Relaxed crystal structures

UN2 (Fm-3m), relaxed in PBE:
{"group": "Fm-3m", "cell": {"a": 5.278}, "sites": [["U", "4a", 0, 0, 0], ["N", "8c", 0.25, 0.25, 0.25]]}

UN2 (I41/acd), relaxed in r2SCAN:
{"group": "I4_1/acd", "origin": 2, "cell": {"a": 5.269, "c": 10.534}, "sites": [["U", "8b", 0, 0.25, 0.125], ["N", "16e", 0.2303, 0, 0.25]]}

CuU3N6 (P21/m), relaxed in r2SCAN:
{"group": "P2_1/m", "cell": {"a": 6.31, "b": 3.608, "c": 11.02, "beta": 91.38}, "sites": [["Cu", "2e", 0.1651, 0.25, 0.0022], ["U", "2e", 0.2524, 0.25, 0.5026], ["U", "2e", 0.5709, 0.25, 0.2088], ["U", "2e", 0.9229, 0.25, 0.7777], ["N", "2e", 0.2347, 0.25, 0.2864], ["N", "2e", 0.2501, 0.25, 0.719], ["N", "2e", 0.5782, 0.25, 0.4263], ["N", "2e", 0.6132, 0.25, 0.8696], ["N", "2e", 0.9093, 0.25, 0.1143], ["N", "2e", 0.9161, 0.25, 0.5693]]}
